Relaxed point defects in BaCa2O3 (P-3m1)

Each is one defect in a periodic cell, named by the atoms that it adds and removes. Nearby atoms may have rearranged, and its site needn't be the most stable one. Unless it was free, the lattice is the bulk crystal's, which may come from another functional.

Sb in place of one O atom (Ba9Ca18O26Sb, charge +1), loosely relaxed in r2SCAN:
54
Lattice="-10.6388 0 0 -5.3194 -9.2134 0 -5.3194 3.0711 8.8393" pbc="T T T"
Ba -7.068 -6.214 0.046
Ba -5.214 -3.315 0.117
Ba -3.468 -0.043 0.061
Ba -7.243 0.095 1.118
O -7.125 -8.278 1.705
O -14.602 -8.02 1.694
O -12.404 -5.158 1.735
O -8.873 -5.104 1.667
O -10.612 -2.081 1.692
O -3.511 -2.098 1.698
O -10.498 -8.1 1.856
O -5.368 -5.134 1.86
O -7.101 -2.189 1.893
Ca -14.121 -4.11 3.023
Ca -10.606 -4.129 3.017
Ca -12.379 -1.131 2.957
Ca -16.04 -7.133 3.098
Ca -8.857 -7.12 3.053
Ca -7.139 -4.13 3.063
Ca -5.184 -1.124 3.073
Ca -12.375 -6.933 3.203
Ca -9.047 -1.183 3.175
O -7.15 0.063 4.256
O -14.158 -6.096 4.44
O -7.154 -6.125 4.357
O -12.391 -3.096 4.368
O -8.92 -3.087 4.405
O -5.267 -2.967 4.369
O -10.678 -0.094 4.392
O -3.621 -0.055 4.373
O -10.608 -6.148 4.474
Ca -15.858 -4.839 5.543
Ca -12.521 0.695 5.488
Ca -5.43 0.944 5.614
Ca -7.108 -1.985 5.672
Ca -8.835 0.974 5.654
Ca -12.381 -5.088 5.799
Ca -8.746 -5.068 5.768
Ca -14.155 -2.075 5.765
Ca -10.657 -2.123 5.793
O -17.792 -3.806 6.94
O -14.127 -4.078 7.037
O -12.414 -1.122 7.029
O -8.866 -0.952 7.006
O -15.884 -0.921 7.034
O -7.091 1.991 7.024
O -10.626 -4.146 7.122
O -13.532 2.276 7.235
Sb -11.416 2.417 7.365
Ba -15.964 -3.25 8.705
Ba -15.873 2.966 8.735
Ba -19.458 -3.12 8.751
Ba -17.649 -0.106 8.753
Ba -14.016 0.003 8.781

Sb in place of one O atom (Ba9Ca18O26Sb, charge +3), loosely relaxed in r2SCAN:
54
Lattice="-10.6388 0 0 -5.3194 -9.2134 0 -5.3194 3.0711 8.8393" pbc="T T T"
Ba -15.935 -9.185 0.031
Ba -14.197 -6.171 0.031
Ba -5.317 -3.069 0.018
Ba -3.546 0.002 0.019
Ba -7.143 0.031 0.138
Ba -12.342 -3.11 0.518
O -7.191 -8.165 1.63
O -5.398 -5.046 1.628
O -10.661 -8.163 1.682
O -8.963 -5.061 1.691
O -7.128 -2.042 1.682
O -14.165 -8.202 1.797
O -3.569 -2.036 1.761
O -12.5 -5.16 1.902
O -10.648 -1.949 1.902
Ca -16.18 -7.035 2.874
Ca -8.945 -7.086 2.962
Ca -7.201 -4.064 2.963
Ca -12.448 -7.212 3.129
Ca -14.268 -4.074 3.112
Ca -12.472 -0.962 3.114
Ca -8.842 -0.965 3.131
Ca -5.32 -1.022 3.054
Ca -10.64 -4.094 3.176
O -7.191 -6.086 4.324
O -6.927 -0.098 4.342
O -14.486 -6.157 4.4
O -10.675 -6.12 4.432
O -8.907 -3.053 4.433
O -5.356 -3.074 4.374
O -12.477 -3.036 4.446
O -3.564 0.034 4.372
O -10.778 0.28 4.395
Sb -9.67 1.49 5.613
Ca -16.106 -4.93 5.685
Ca -7.113 -2.33 5.671
Ca -14.243 -2.013 5.744
Ca -12.65 1.057 5.683
Ca -5.088 1.181 5.676
Ca -12.408 -5.085 5.818
Ca -8.899 -5.101 5.778
Ca -10.67 -2.071 5.818
Ca -7.406 0.175 6.444
O -17.757 -4.16 7.074
O -14.31 -4.125 7.059
O -10.705 -4.058 7.094
O -16.099 -0.946 7.055
O -12.45 -0.902 7.061
O -14.14 2.099 7.074
O -8.917 -1.199 7.208
O -6.965 2.173 7.207
Ba -12.51 -3.015 8.704
Ba -16.039 -3.028 8.829
Ba -14.267 0.049 8.829

Sb in place of one O atom (Ba9Ca18O26Sb, atomic moments summing to 0.6 μB), loosely relaxed in r2SCAN:
54
Lattice="-10.6388 0 0 -5.3194 -9.2134 0 -5.3194 3.0711 8.8393" pbc="T T T"
Ba -15.959 -9.199 0.022
Ba -12.565 -9.015 0.199
Ba -8.716 -9.016 0.2
Ba -5.319 -3.217 0.671
O -10.638 -8.143 1.702
O -12.43 -5.108 1.689
O -8.846 -5.109 1.69
O -10.638 -2.065 1.679
O -5.321 -5.371 1.847
O -7.157 -2.004 1.804
O -3.482 -2.002 1.807
O -14.235 -8.204 1.879
O -7.043 -8.206 1.876
Ca -12.381 -7.089 3.039
Ca -8.894 -7.089 3.041
Ca -10.638 -4.064 3.024
Ca -14.067 -4.162 3.129
Ca -7.208 -4.162 3.129
Ca -12.367 -1.076 3.07
Ca -8.91 -1.076 3.069
Ca -5.323 -0.97 3.092
Ca -15.959 -7.211 3.173
O -5.318 -3.085 4.305
O -3.636 -0.03 4.346
O -14.072 -6.124 4.402
O -10.638 -6.121 4.366
O -7.204 -6.123 4.404
O -12.397 -3.098 4.394
O -8.878 -3.098 4.393
O -10.637 -0.069 4.441
O -7.006 -0.029 4.35
Ca -12.723 0.934 5.579
Ca -8.557 0.938 5.583
Ca -15.957 -4.934 5.663
Ca -14.191 -2.07 5.726
Ca -7.084 -2.072 5.725
Ca -5.318 1.051 5.749
Ca -12.389 -5.119 5.788
Ca -8.887 -5.117 5.787
Ca -10.637 -1.99 5.808
O -8.755 -1.152 7.019
O -12.517 -1.148 7.018
O -14.291 2.069 7.033
O -6.982 2.066 7.031
O -17.709 -4.059 7.059
O -14.206 -4.058 7.059
O -10.638 -4.099 7.128
O -15.958 -0.995 7.052
Sb -10.611 1.746 7.185
Ba -14.08 0.088 8.722
Ba -7.198 0.091 8.722
Ba -15.957 -2.958 8.765
Ba -12.399 -3.025 8.785
Ba -8.879 -3.026 8.788

Sb in place of one O atom (Ba9Ca18O26Sb, charge +2, atomic moments summing to 0.6 μB), loosely relaxed in r2SCAN:
54
Lattice="-10.6388 0 0 -5.3194 -9.2134 0 -5.3194 3.0711 8.8393" pbc="T T T"
Ba -7.024 -6.195 0.059
Ba -5.292 -3.158 0.067
Ba -3.519 -0.016 0.062
Ba -7.314 0.05 1.35
O -14.657 -7.95 1.6
O -7.162 -8.28 1.69
O -12.373 -5.143 1.722
O -8.874 -5.119 1.664
O -5.302 -5.06 1.749
O -10.61 -2.079 1.734
O -3.511 -2.067 1.702
O -10.52 -8.093 1.885
O -7.111 -2.273 1.853
Ca -8.841 -7.14 3.046
Ca -7.121 -4.16 3.046
Ca -14.093 -4.085 2.961
Ca -10.619 -4.12 3.019
Ca -12.386 -1.102 2.98
Ca -16.029 -7.127 3.064
Ca -5.145 -1.12 3.107
Ca -12.322 -6.884 3.211
Ca -9.091 -1.252 3.246
O -7.135 -6.161 4.338
O -7.137 0.004 4.276
O -14.134 -6.119 4.398
O -12.393 -3.092 4.383
O -8.904 -3.117 4.443
O -5.25 -2.972 4.364
O -10.661 -0.055 4.42
O -3.589 -0.047 4.415
O -10.609 -6.15 4.481
Ca -15.737 -4.854 5.452
Ca -12.49 0.768 5.522
Ca -5.429 0.925 5.634
Ca -8.797 0.967 5.635
Ca -8.847 -5.102 5.703
Ca -7.069 -2.066 5.69
Ca -12.378 -5.09 5.814
Ca -14.13 -2.062 5.788
Ca -10.678 -2.113 5.82
O -17.667 -4.158 6.868
O -14.137 -4.091 7.045
O -15.951 -0.996 7.034
O -8.855 -0.992 7.008
O -7.123 1.98 7.009
O -10.617 -4.128 7.11
O -12.404 -1.048 7.06
O -13.66 2.29 7.232
Sb -16.986 -6.447 7.373
Ba -19.414 -3.128 8.717
Ba -15.915 2.982 8.741
Ba -15.95 -3.214 8.774
Ba -17.68 -0.06 8.758
Ba -14.104 -0.003 8.805

Li in place of one Ca atom (Ba9Ca17LiO27, charge -1), loosely relaxed in r2SCAN:
54
Lattice="-10.6388 0 0 -5.3194 -9.2134 0 -5.3194 3.0711 8.8393" pbc="T T T"
Ba -14.221 -6.15 0.107
Ba -7.054 -6.148 0.086
Ba -10.625 0.025 0.074
O -14.036 -8.28 1.634
O -5.324 -4.919 1.632
O -10.605 -8.188 1.735
O -12.399 -5.111 1.739
O -8.871 -5.115 1.727
O -10.645 -2.057 1.722
O -7.098 -2.045 1.745
O -3.527 -2.014 1.739
O -7.116 -8.216 1.77
Ca -12.433 -7.16 3.071
Ca -8.874 -7.159 3.082
Ca -14.195 -4.114 3.065
Ca -10.631 -4.086 3.082
Ca -7.064 -4.105 3.063
Ca -12.418 -1.039 3.086
Ca -8.859 -0.997 3.058
Ca -5.316 -1.019 3.073
Li -16.394 -7.519 3.186
O -7.131 -6.161 4.421
O -10.624 -6.139 4.422
O -15.949 -3.075 4.414
O -12.403 -3.059 4.424
O -8.858 -3.061 4.413
O -14.196 -0.003 4.435
O -10.675 0.003 4.399
O -7.094 0.009 4.414
O -14.051 -6.063 4.477
Ca -15.935 -5.172 5.666
Ca -12.411 1.035 5.735
Ca -8.889 1.078 5.676
Ca -12.38 -5.101 5.783
Ca -8.856 -5.107 5.768
Ca -14.174 -2.057 5.779
Ca -7.11 -2.06 5.769
Ca -10.63 -2.045 5.77
Ca -5.323 1.038 5.779
O -10.597 2.077 6.997
O -17.744 -4.084 7.105
O -14.168 -4.064 7.132
O -10.62 -4.085 7.116
O -15.955 -1.02 7.103
O -12.402 -1.027 7.116
O -8.866 -1.028 7.088
O -7.063 2.047 7.132
O -14.183 2.055 7.121
Ba -14.163 -6.124 8.816
Ba -15.971 -3.075 8.811
Ba -14.171 0.008 8.835
Ba -7.109 -0.015 8.809
Ba -10.62 0.071 8.788
Ba -12.345 3.052 8.797

Li in place of one Ca atom (Ba9Ca17LiO27, charge +1), loosely relaxed in r2SCAN:
54
Lattice="-10.6388 0 0 -5.3194 -9.2134 0 -5.3194 3.0711 8.8393" pbc="T T T"
Ba -7.068 -6.141 0.022
Ba -15.899 -9.159 0.105
O -7.249 -8.242 1.564
O -10.768 -8.168 1.705
O -12.4 -5.157 1.722
O -5.278 -5.167 1.716
O -8.841 -5.091 1.718
O -3.544 -2.06 1.697
O -10.586 -2.039 1.698
O -7.111 -1.99 1.681
Ca -8.832 -7.168 3.005
Ca -10.623 -4.09 3.038
Ca -7.054 -4.121 3.041
Ca -12.447 -1.024 2.977
Ca -5.316 -1.001 3.029
Li -16.29 -6.746 3.063
Ca -14.15 -4.12 3.051
Ca -8.788 -1.236 3.109
Ca -12.267 -7.053 3.168
O -9.98 0.754 3.358
O -7.083 -6.127 4.35
O -10.583 -6.132 4.409
O -8.836 -3.105 4.417
O -5.315 -3.065 4.378
O -12.354 -3.043 4.391
O -10.629 -0.157 4.383
O -7.078 0.013 4.405
O -3.526 0.025 4.361
O -13.999 -6.013 4.491
Ca -8.9 1.121 5.519
Ca -15.89 -5.101 5.661
Ca -8.833 -5.129 5.722
Ca -14.148 -2.042 5.707
Ca -12.431 1.044 5.664
Ca -12.348 -5.065 5.811
Ca -10.619 -2.135 5.788
Ca -7.032 -2.054 5.755
Ca -5.285 1.035 5.777
O -12.365 -0.999 7.009
O -10.658 2.01 6.963
O -17.694 -4.109 7.094
O -14.159 -4.066 7.083
O -10.565 -4.086 7.134
O -15.943 -1.017 7.058
O -14.155 2.061 7.089
O -8.85 -1.132 7.16
O -6.929 2.134 7.237
Ba -17.621 -6.203 8.608
Ba -14.217 -6.174 8.742
Ba -19.444 -3.066 8.785
Ba -15.902 -3.069 8.822
Ba -14.161 -0.021 8.765
Ba -10.62 -0.032 8.819
Ba -7.065 0.009 8.798

Li in place of one Ca atom (Ba9Ca17LiO27, charge +3), loosely relaxed in r2SCAN:
54
Lattice="-10.6388 0 0 -5.3194 -9.2134 0 -5.3194 3.0711 8.8393" pbc="T T T"
Ba -15.942 -9.188 0.024
Ba -7.07 -6.14 0.015
O -7.246 -8.264 1.585
O -10.729 -8.165 1.717
O -12.407 -5.175 1.722
O -5.295 -5.182 1.742
O -8.834 -5.098 1.732
O -3.525 -2.067 1.702
O -10.572 -2.037 1.703
O -7.103 -1.987 1.688
Ca -8.843 -7.164 3.028
Ca -14.151 -4.11 3.042
Ca -10.609 -4.099 3.038
Ca -7.061 -4.11 3.042
Ca -12.419 -1.016 2.973
Ca -5.312 -0.999 3.026
Li -16.245 -6.682 3.099
Ca -8.78 -1.229 3.104
Ca -12.267 -7.072 3.161
O -10.133 0.707 3.27
O -10.589 -6.132 4.406
O -7.073 -6.121 4.365
O -12.354 -3.06 4.388
O -8.841 -3.099 4.412
O -5.305 -3.068 4.374
O -10.587 -0.083 4.413
O -7.1 0.021 4.385
O -3.503 0.027 4.372
O -14.044 -6.062 4.484
Ca -15.916 -5.102 5.688
Ca -8.83 -5.127 5.72
Ca -14.143 -2.037 5.698
Ca -12.428 1.061 5.689
Ca -8.811 1.097 5.664
Ca -12.338 -5.083 5.792
Ca -10.608 -2.135 5.779
Ca -7.04 -2.05 5.753
Ca -5.273 1.026 5.762
O -14.152 -4.084 7.043
O -15.933 -1.024 7.029
O -12.355 -1.013 6.989
O -10.657 2.033 7.022
O -17.699 -4.1 7.092
O -10.581 -4.095 7.115
O -8.851 -1.085 7.118
O -14.158 2.062 7.096
O -6.991 2.092 7.17
Ba -17.643 -6.179 8.653
Ba -14.212 -6.162 8.763
Ba -15.899 -3.06 8.812
Ba -8.82 -3.039 8.757
Ba -17.684 0.001 8.813
Ba -14.146 -0.027 8.769
Ba -10.622 -0.024 8.825

Li in place of one Ca atom (Ba9Ca17LiO27, charge +2, atomic moments summing to 0.9 μB), loosely relaxed in r2SCAN:
54
Lattice="-10.6388 0 0 -5.3194 -9.2134 0 -5.3194 3.0711 8.8393" pbc="T T T"
O -7.173 -8.23 1.621
O -10.732 -8.168 1.708
O -12.422 -5.176 1.718
O -5.297 -5.174 1.72
O -8.849 -5.097 1.709
O -3.534 -2.057 1.695
O -10.574 -1.992 1.718
O -7.111 -1.981 1.689
Ca -8.843 -7.152 3.026
Li -16.39 -6.713 3.018
Ca -14.176 -4.106 3.034
Ca -10.616 -4.088 3.03
Ca -7.063 -4.108 3.04
Ca -12.462 -1.032 2.98
Ca -5.316 -1.006 3.032
Ca -12.248 -7.074 3.148
Ca -8.774 -1.222 3.108
O -10.062 0.814 3.352
O -10.595 -6.125 4.405
O -7.094 -6.12 4.36
O -12.355 -3.052 4.38
O -8.847 -3.087 4.41
O -5.312 -3.069 4.376
O -10.584 -0.056 4.382
O -7.102 0.026 4.389
O -3.516 0.026 4.367
O -14.034 -6.095 4.474
Ca -15.93 -5.107 5.674
Ca -8.832 -5.119 5.714
Ca -14.147 -2.043 5.707
Ca -12.442 1.071 5.689
Ca -8.789 1.095 5.709
Ca -12.345 -5.066 5.793
Ca -10.62 -2.131 5.785
Ca -7.036 -2.054 5.754
Ca -5.272 1.021 5.756
O -14.162 -4.097 7.046
O -15.939 -1.01 7.048
O -12.351 -0.993 7.004
O -10.639 2.029 7.014
O -17.709 -4.101 7.093
O -10.592 -4.089 7.109
O -8.849 -1.08 7.133
O -14.165 2.065 7.091
O -7.005 2.087 7.171
Ba -17.628 -6.184 8.633
Ba -14.205 -6.136 8.789
Ba -10.624 -6.114 8.833
Ba -15.91 -3.061 8.802
Ba -12.403 -3.061 8.837
Ba -8.835 -3.049 8.77
Ba -17.683 -0.006 8.833
Ba -14.158 -0.025 8.772
Ba -10.628 -0.021 8.826

N in place of one O atom (Ba9Ca18NO26, charge +1, atomic moments summing to 1.4 μB), relaxed in r2SCAN:
54
Lattice="-10.6388 0 0 -5.3194 -9.2134 0 -5.3194 3.0711 8.8393" pbc="T T T"
Ba -12.403 -9.194 0.002
Ba -8.864 -9.195 0.003
Ba -10.633 -0.005 0.031
O -10.633 -8.198 1.736
O -12.413 -5.126 1.728
O -8.853 -5.126 1.729
O -5.314 -5.109 1.727
O -10.635 -2.051 1.742
O -7.089 -2.048 1.732
O -3.542 -2.05 1.731
O -14.203 -8.205 1.773
O -7.063 -8.208 1.776
Ca -15.951 -7.044 3.045
Ca -12.498 -1.108 3.025
Ca -8.769 -1.107 3.023
Ca -12.405 -7.165 3.074
Ca -8.861 -7.166 3.074
Ca -14.182 -4.097 3.072
Ca -10.634 -4.115 3.062
Ca -7.086 -4.098 3.071
Ca -5.314 -1.03 3.07
O -10.634 -6.15 4.416
O -14.178 -6.131 4.42
O -7.089 -6.133 4.421
O -12.41 -3.086 4.412
O -8.859 -3.084 4.411
O -5.315 -3.067 4.417
O -14.162 -0.002 4.417
N -10.634 -0.002 4.417
O -7.107 -0.002 4.415
Ca -15.954 -5.102 5.771
Ca -12.406 -5.119 5.761
Ca -8.863 -5.119 5.762
Ca -10.637 -2.174 5.79
Ca -14.183 -2.052 5.76
Ca -7.088 -2.051 5.76
Ca -5.316 1.026 5.762
Ca -12.501 1.104 5.81
Ca -8.769 1.105 5.809
O -17.735 -4.091 7.103
O -14.174 -4.092 7.103
O -10.635 -4.109 7.105
O -15.955 -1.019 7.095
O -12.385 -1.011 7.058
O -8.888 -1.008 7.054
O -14.18 2.045 7.1
O -10.634 2.047 7.089
O -7.087 2.047 7.101
Ba -19.493 -3.072 8.831
Ba -15.953 -3.073 8.832
Ba -12.414 -3.074 8.834
Ba -17.724 -0.023 8.823
Ba -14.184 -0.023 8.824
Ba -10.636 0.002 8.798

N in place of one O atom (Ba9Ca18NO26, charge +3), loosely relaxed in r2SCAN:
54
Lattice="-10.6388 0 0 -5.3194 -9.2134 0 -5.3194 3.0711 8.8393" pbc="T T T"
Ba -12.354 -3.076 0.039
Ba -8.924 -3.076 0.04
Ba -15.958 -9.166 0.06
Ba -7.137 0.024 0.091
Ba -3.5 0.025 0.092
O -10.638 -8.204 1.678
O -12.408 -5.102 1.746
O -8.869 -5.103 1.746
O -5.319 -5.101 1.677
O -7.076 -2.067 1.695
O -3.564 -2.068 1.694
O -14.153 -8.21 1.777
O -7.122 -8.212 1.779
O -10.64 -1.948 1.874
Ca -12.369 -7.124 3.038
Ca -8.907 -7.125 3.039
Ca -15.957 -7.006 3.04
Ca -12.559 -1.097 3.032
Ca -8.719 -1.097 3.033
Ca -14.148 -4.096 3.063
Ca -10.639 -4.082 3.1
Ca -7.129 -4.096 3.063
Ca -5.319 -1.048 3.073
O -14.17 -6.159 4.411
O -10.639 -6.152 4.432
O -7.106 -6.161 4.412
O -5.32 -3.107 4.394
O -12.409 -3.028 4.44
O -8.87 -3.028 4.439
O -7.016 -0.044 4.375
O -3.622 -0.044 4.376
N -10.638 0.542 5.307
Ca -15.958 -5.012 5.677
Ca -12.401 -5.104 5.783
Ca -8.877 -5.104 5.782
Ca -10.64 -2.167 5.826
Ca -14.221 -2.078 5.766
Ca -7.057 -2.078 5.766
Ca -12.872 1.033 5.755
Ca -8.404 1.036 5.754
Ca -5.319 1.031 5.776
O -10.639 1.404 6.265
O -17.686 -4.175 7.09
O -14.23 -4.175 7.091
O -10.638 -4.044 7.115
O -15.959 -1.018 7.076
O -12.446 -0.982 7.08
O -8.834 -0.979 7.078
O -14.243 2.088 7.171
O -7.033 2.09 7.172
Ba -19.458 -3.064 8.809
Ba -15.958 -3.056 8.816
Ba -12.458 -3.066 8.81
Ba -10.64 -0.055 8.836

N in place of one O atom (Ba9Ca18NO26, atomic moments summing to 0.6 μB), loosely relaxed in r2SCAN:
54
Lattice="-10.6388 0 0 -5.3194 -9.2134 0 -5.3194 3.0711 8.8393" pbc="T T T"
Ba -14.186 -6.146 0.001
Ba -10.633 -6.145 0.003
Ba -7.083 -6.145 0.001
Ba -12.405 -3.071 0
Ba -8.862 -3.07 0.002
Ba -10.632 0.001 0.033
Ba -7.09 -0.004 0.002
Ba -3.542 -0.002 0.003
O -14.176 -8.191 1.735
O -10.635 -8.193 1.724
O -7.092 -8.192 1.735
O -12.409 -5.117 1.723
O -8.858 -5.117 1.723
O -5.314 -5.107 1.724
O -7.076 -2.056 1.725
O -3.553 -2.057 1.724
O -10.635 -2.047 1.741
Ca -12.401 -7.162 3.066
Ca -8.867 -7.163 3.065
Ca -15.953 -7.111 3.066
Ca -14.18 -4.096 3.077
Ca -10.634 -4.102 3.068
Ca -7.089 -4.096 3.076
Ca -8.812 -1.05 3.063
Ca -12.457 -1.049 3.065
Ca -5.315 -1.023 3.074
O -14.17 -6.126 4.413
O -10.634 -6.145 4.413
O -7.1 -6.125 4.413
O -15.954 -3.072 4.418
O -12.418 -3.091 4.415
O -8.85 -3.091 4.415
N -10.634 -0.002 4.414
O -7.066 -0.003 4.414
O -3.564 -0.001 4.415
Ca -15.954 -5.117 5.758
Ca -12.409 -5.12 5.75
Ca -8.86 -5.12 5.752
Ca -14.186 -2.055 5.76
Ca -10.635 -2.107 5.761
Ca -7.083 -2.054 5.761
Ca -12.456 1.046 5.76
Ca -8.812 1.046 5.761
Ca -5.316 1.019 5.753
O -17.728 -4.099 7.109
O -14.179 -4.099 7.109
O -10.635 -4.11 7.107
O -15.953 -1.026 7.107
O -12.412 -1.024 7.097
O -8.859 -1.023 7.098
O -10.635 2.043 7.092
O -14.192 2.052 7.105
O -7.078 2.053 7.106
Ba -10.635 -0.005 8.81

N in place of one O atom (Ba9Ca18NO26, charge +2, atomic moments summing to 0.7 μB), loosely relaxed in r2SCAN:
54
Lattice="-10.6388 0 0 -5.3194 -9.2134 0 -5.3194 3.0711 8.8393" pbc="T T T"
Ba -15.957 -9.173 0.046
Ba -12.354 -3.059 0.058
Ba -8.924 -3.059 0.058
Ba -7.149 0.043 0.133
Ba -3.488 0.042 0.133
O -10.638 -8.184 1.693
O -5.319 -5.06 1.658
O -7.087 -2.041 1.711
O -3.553 -2.042 1.71
O -14.149 -8.203 1.775
O -7.126 -8.205 1.776
O -12.395 -5.093 1.76
O -8.882 -5.093 1.76
O -10.64 -1.939 1.888
Ca -12.37 -7.101 3.059
Ca -8.906 -7.102 3.059
Ca -15.958 -7.04 3.103
Ca -14.16 -4.075 3.055
Ca -10.639 -4.058 3.123
Ca -7.117 -4.075 3.055
Ca -5.319 -1.052 3.085
Ca -12.5 -1.049 3.092
Ca -8.778 -1.048 3.092
O -14.145 -6.112 4.402
O -10.638 -6.14 4.441
O -7.131 -6.114 4.403
O -15.958 -3.103 4.415
O -7.002 -0.039 4.39
O -3.637 -0.039 4.39
O -12.41 -3.021 4.46
O -8.869 -3.021 4.459
N -10.638 0.305 4.859
Ca -15.958 -5.037 5.675
Ca -12.816 0.999 5.738
Ca -8.461 1 5.738
Ca -12.411 -5.092 5.79
Ca -8.866 -5.092 5.789
Ca -14.218 -2.077 5.791
Ca -10.639 -2.094 5.848
Ca -7.061 -2.076 5.791
Ca -5.319 1.027 5.778
O -10.639 1.115 5.993
O -17.673 -4.182 7.101
O -14.243 -4.183 7.101
O -10.638 -4.047 7.132
O -15.959 -1.011 7.087
O -12.501 -1.018 7.162
O -8.778 -1.015 7.162
O -14.213 2.084 7.16
O -7.063 2.086 7.16
Ba -19.474 -3.055 8.838
Ba -12.442 -3.056 8.838
Ba -15.958 -3.042 8.813
Ba -10.639 0.007 8.765

N in place of one O atom (Ba9Ca18NO26, charge -1), relaxed in r2SCAN:
54
Lattice="-10.6388 0 0 -5.3194 -9.2134 0 -5.3194 3.0711 8.8393" pbc="T T T"
Ba -15.956 -9.203 0.018
Ba -14.194 -6.149 0.021
Ba -7.084 -6.149 0.02
O -10.639 -8.177 1.75
O -12.406 -5.115 1.712
O -8.87 -5.115 1.712
O -3.532 -2.056 1.75
O -10.636 -2.048 1.712
O -14.217 -8.166 1.811
O -7.06 -8.166 1.809
O -5.32 -5.153 1.804
O -7.104 -2.055 1.75
Ca -5.319 -1.023 3.03
Ca -15.958 -7.166 3.102
Ca -12.415 -7.174 3.071
Ca -8.863 -7.176 3.071
Ca -14.192 -4.092 3.074
Ca -10.637 -4.095 3.053
Ca -7.084 -4.091 3.074
Ca -12.418 -1.016 3.072
Ca -8.859 -1.017 3.073
O -14.164 -6.128 4.435
O -10.638 -6.129 4.403
O -7.114 -6.129 4.435
O -12.398 -3.078 4.403
O -8.877 -3.078 4.404
O -5.318 -3.063 4.411
O -10.638 -0.023 4.435
O -7.087 -0.003 4.411
O -3.549 -0.004 4.411
Ca -8.873 -5.116 5.75
Ca -15.957 -5.13 5.775
Ca -12.404 -5.115 5.75
Ca -10.639 -2.056 5.754
Ca -14.185 -2.05 5.755
Ca -7.092 -2.05 5.755
Ca -12.407 1.025 5.776
Ca -8.871 1.025 5.776
Ca -5.318 1.02 5.754
O -17.763 -4.051 7.081
O -14.154 -4.052 7.081
O -10.639 -4.095 7.107
O -12.434 -1.069 7.083
O -8.84 -1.067 7.082
O -15.956 -1.029 7.114
O -14.239 2.047 7.078
O -7.037 2.045 7.077
N -10.64 2.056 7.252
Ba -17.762 -6.134 8.782
Ba -14.155 -6.134 8.783
Ba -15.957 -3.113 8.819
Ba -14.16 0.011 8.819
Ba -10.638 -0.028 8.791
Ba -7.112 0.01 8.819

C in place of one O atom (Ba9CCa18O26, charge -2), loosely relaxed in r2SCAN:
54
Lattice="-10.6388 0 0 -5.3194 -9.2134 0 -5.3194 3.0711 8.8393" pbc="T T T"
Ba -15.958 -9.199 0.024
Ba -14.195 -6.154 0.029
Ba -7.081 -6.155 0.03
O -12.407 -5.113 1.694
O -8.87 -5.112 1.694
O -10.638 -2.045 1.696
O -10.639 -8.154 1.788
O -7.121 -2.065 1.787
O -3.515 -2.066 1.787
O -14.239 -8.149 1.882
O -7.041 -8.15 1.881
O -5.32 -5.177 1.873
Ca -10.638 -4.093 3.021
Ca -5.319 -1.024 2.98
Ca -15.959 -7.167 3.139
Ca -12.413 -7.177 3.066
Ca -8.865 -7.176 3.068
Ca -14.191 -4.091 3.069
Ca -7.085 -4.09 3.069
Ca -12.419 -1.015 3.068
Ca -8.856 -1.015 3.066
O -10.64 -6.109 4.386
O -12.384 -3.085 4.387
O -8.891 -3.083 4.386
O -5.319 -3.06 4.412
O -7.086 -0.005 4.411
O -3.552 -0.005 4.41
O -14.152 -6.121 4.458
O -7.126 -6.119 4.458
O -10.638 -0.033 4.462
Ca -12.397 -5.113 5.748
Ca -8.881 -5.113 5.746
Ca -14.184 -2.05 5.746
Ca -7.092 -2.051 5.745
Ca -5.318 1.02 5.741
Ca -15.957 -5.092 5.761
Ca -10.638 -2.065 5.75
Ca -12.44 1.007 5.762
Ca -8.836 1.008 5.766
O -17.782 -4.018 7.044
O -14.133 -4.018 7.046
O -12.452 -1.105 7.048
O -8.821 -1.105 7.046
O -14.278 2.043 7.036
O -6.996 2.042 7.036
O -10.638 -4.096 7.109
O -15.956 -1.028 7.126
C -10.645 2.054 7.413
Ba -17.828 -6.101 8.771
Ba -14.089 -6.107 8.767
Ba -15.957 -3.156 8.795
Ba -10.634 -0.102 8.782
Ba -14.126 0.032 8.793
Ba -7.147 0.031 8.791

C in place of one O atom (Ba9CCa18O26, atomic moments summing to 1.1 μB), loosely relaxed in r2SCAN:
54
Lattice="-10.6388 0 0 -5.3194 -9.2134 0 -5.3194 3.0711 8.8393" pbc="T T T"
Ba -14.178 -6.166 0.003
Ba -7.097 -6.165 0.002
Ba -10.637 -0.012 0.001
Ba -5.31 -3.233 0.094
Ba -7.113 0.016 0.059
Ba -3.528 0.008 0.06
O -10.639 -8.175 1.74
O -7.088 -8.203 1.746
O -12.411 -5.119 1.715
O -8.866 -5.118 1.717
O -7.086 -2.055 1.735
O -3.548 -2.057 1.737
O -10.637 -2.043 1.727
O -14.19 -8.202 1.751
O -5.322 -5.179 1.824
Ca -15.958 -7.167 3.103
Ca -12.404 -7.146 3.071
Ca -8.872 -7.15 3.07
Ca -14.162 -4.108 3.071
Ca -10.638 -4.091 3.062
Ca -7.112 -4.104 3.073
Ca -12.403 -1.036 3.067
Ca -8.874 -1.039 3.068
Ca -5.32 -1.028 3.06
O -14.163 -6.136 4.417
O -10.637 -6.137 4.407
O -7.114 -6.135 4.417
O -12.406 -3.069 4.403
O -8.873 -3.07 4.405
O -5.317 -3.031 4.395
O -10.638 -0.004 4.441
O -7.093 0.007 4.412
O -3.547 0.005 4.412
Ca -15.958 -4.998 5.702
Ca -12.485 0.984 5.723
Ca -8.791 0.985 5.726
Ca -12.416 -5.118 5.758
Ca -8.859 -5.119 5.761
Ca -14.179 -2.043 5.754
Ca -10.64 -2.047 5.758
Ca -7.097 -2.044 5.751
Ca -5.319 1.029 5.754
O -10.639 -4.094 7.115
O -17.758 -4.041 7.082
O -14.157 -4.045 7.083
O -15.957 -1.012 7.103
O -12.425 -1.037 7.09
O -8.85 -1.036 7.089
O -14.194 2.047 7.094
O -7.085 2.048 7.095
C -10.646 2.106 7.173
Ba -15.957 -3.088 8.802
Ba -14.174 0.001 8.826
Ba -7.097 -0.001 8.827
